Relaxed structures: P6/mmm LaCu2(10-11) on Pnma NiSi(011)

3 cells of LaCu2(10-11) on 2 of NiSi(011), with [01-1-1] along [11-1]; the film is strained by +0.9% and −4.4% in the plane and +2.5% along its normal. The learned potential PET-MAD placed the film on the substrate, for up to three pairs of terminations. DFT then relaxed up to 6 Å on each side of the interface, with the rest of the substrate held and the rest of the film rigid, and the same atoms of each slab alone.

The interface (30 Cu, 15 La, 40 Ni and 40 Si atoms), relaxed in r2SCAN+rVV10:
125
Lattice="5.109 6.486 0 -5.109 6.486 0 0 0 40.32" pbc="T T F"
Si 0.875 1.439 7.373
Si -3.428 4.678 7.365
Si 1.681 4.678 7.365
Si 0.875 7.925 7.373
Ni -0.001 3.39 8.096
Ni -2.555 6.631 8.097
Ni 2.554 6.631 8.097
Ni -0.001 9.876 8.096
Ni 0.07 5.998 8.336
Ni -2.623 9.242 8.342
Ni 2.486 9.242 8.342
Ni 0.07 12.484 8.336
Si -0.932 1.446 9.018
Si -1.622 4.692 9.016
Si 3.487 4.692 9.016
Si -0.932 7.932 9.018
Si 0.937 2.918 10.081
Si -3.492 6.159 10.08
Si 1.617 6.159 10.08
Si 0.937 9.404 10.081
Ni -0.052 4.851 10.814
Ni -2.502 8.094 10.814
Ni 2.607 8.094 10.814
Ni -0.052 11.337 10.814
Ni 0.027 1.036 11.141
Ni -2.58 4.28 11.144
Ni 2.529 4.28 11.144
Ni 0.027 7.522 11.141
Si -0.921 2.966 11.925
Si -1.632 6.21 11.924
Si 3.477 6.21 11.924
Si -0.921 9.451 11.925
Si 0.914 4.574 12.867
Si -3.469 7.817 12.867
Si 1.64 7.817 12.867
Si 0.914 11.06 12.867
Ni -2.513 3.276 13.643
Ni -0.041 6.519 13.643
Ni 5.068 6.519 13.643
Ni -2.513 9.762 13.643
Ni 0.041 2.69 13.993
Ni -2.596 5.933 13.993
Ni 2.513 5.933 13.993
Ni 0.041 9.176 13.993
Si -0.914 4.635 14.769
Si -1.64 7.878 14.769
Si 3.469 7.878 14.769
Si -0.914 11.121 14.769
Si 1.61 3.019 15.711
Si -4.207 6.229 15.71
Si 0.937 6.26 15.711
Si 1.674 9.48 15.719
Ni -0.037 1.68 16.515
Ni -2.536 4.937 16.527
Ni 2.588 4.947 16.525
Ni -0.013 8.208 16.499
Ni -2.658 7.604 16.815
Ni 2.539 7.587 16.844
Ni 0.063 10.813 16.799
Ni 0.051 4.366 16.866
Si -0.958 6.329 17.453
Si -1.648 9.526 17.501
Si -1.573 3.037 17.617
Si 4.212 6.254 17.602
Si -3.475 4.516 18.64
Si 0.943 7.708 18.597
Si 0.834 1.279 18.685
Si 1.648 4.416 18.659
Ni -2.495 6.46 19.236
Ni -0.055 9.636 19.183
Ni 2.614 6.375 19.271
Ni -0.013 5.762 19.357
Ni -0.074 3.194 19.509
Ni -2.519 8.992 19.501
Ni 2.531 9.048 19.549
Ni 0.013 12.31 19.646
Si -0.831 7.701 20.409
Si -1.586 10.868 20.395
Si -1.666 4.702 20.469
Si 3.903 7.662 20.693
La 1.141 5.587 21.924
La -3.624 7.604 21.938
La 1.053 9.818 21.923
Cu -0.854 3.184 22.011
Cu 4.289 5.662 22.156
Cu -0.696 7.671 22.783
Cu -1.779 5.363 22.912
Cu -1.864 9.961 22.855
Cu 3.445 7.691 23.137
Cu 0.783 3.34 24.04
Cu -4.278 5.51 24.14
Cu 1.19 7.671 24.338
Cu -0.066 5.599 24.955
Cu -0.067 9.741 24.962
Cu -0.046 1.189 25.103
La -2.099 3.442 25.073
La 3.003 5.407 25.065
La -2.217 7.671 25.148
Cu -1.418 5.509 27.174
Cu 3.691 7.671 27.174
Cu -1.418 9.833 27.174
La 0.727 3.347 27.625
La 0.727 7.671 27.625
La 0.727 11.995 27.625
Cu -2.239 3.345 28.075
Cu 2.87 5.508 28.075
Cu -2.239 7.67 28.075
Cu 1.311 5.505 30.049
Cu -3.798 7.667 30.049
Cu 1.312 9.829 30.049
La -1.678 5.501 30.181
La 3.431 7.663 30.181
La -1.678 9.825 30.181
Cu 0.505 3.343 31.044
Cu 0.505 7.667 31.044
Cu 0.505 11.991 31.044
Cu -1.636 3.34 32.395
Cu 3.473 5.502 32.395
Cu -1.636 7.663 32.395
Cu 2.473 3.339 32.913
Cu -2.636 5.501 32.913
Cu 2.473 7.663 32.913
La 0.458 1.178 33.122
La 0.458 5.502 33.122
La 0.458 9.826 33.122

The strained slab of P6/mmm LaCu2(10-11) alone (30 Cu and 15 La atoms), relaxed in r2SCAN+rVV10:
45
Lattice="5.109 6.486 0 -5.109 6.486 0 0 0 24" pbc="T T F"
La 0.851 1.173 6.477
La 0.852 5.5 6.477
La 0.852 9.823 6.479
Cu -1.151 3.337 6.702
Cu 3.956 5.498 6.7
Cu -1.153 7.661 6.7
Cu -2.162 5.498 7.192
Cu 2.946 7.66 7.191
Cu -2.167 9.822 7.186
Cu 0.82 3.336 8.565
Cu -4.288 5.498 8.567
Cu 0.82 7.66 8.566
La -2.116 3.334 9.434
La 2.993 5.495 9.433
La -2.116 7.66 9.433
Cu 0.019 1.174 9.55
Cu 0.018 5.498 9.548
Cu 0.02 9.822 9.552
Cu -1.519 5.497 11.543
Cu 3.59 7.659 11.543
Cu -1.519 9.821 11.543
La 0.625 3.334 11.994
La 0.625 7.659 11.994
La 0.625 11.982 11.994
Cu -2.341 3.333 12.444
Cu 2.768 5.495 12.444
Cu -2.341 7.657 12.444
Cu 1.21 5.493 14.418
Cu -3.899 7.655 14.418
Cu 1.21 9.817 14.418
La -1.779 5.489 14.55
La 3.33 7.651 14.55
La -1.779 9.813 14.55
Cu 0.403 3.33 15.413
Cu 0.403 7.654 15.413
Cu 0.403 11.978 15.413
Cu -1.738 3.327 16.765
Cu 3.371 5.489 16.765
Cu -1.738 7.651 16.765
Cu 2.371 3.326 17.283
Cu -2.738 5.488 17.283
Cu 2.371 7.65 17.283
La 0.357 1.165 17.491
La 0.357 5.489 17.491
La 0.356 9.813 17.491
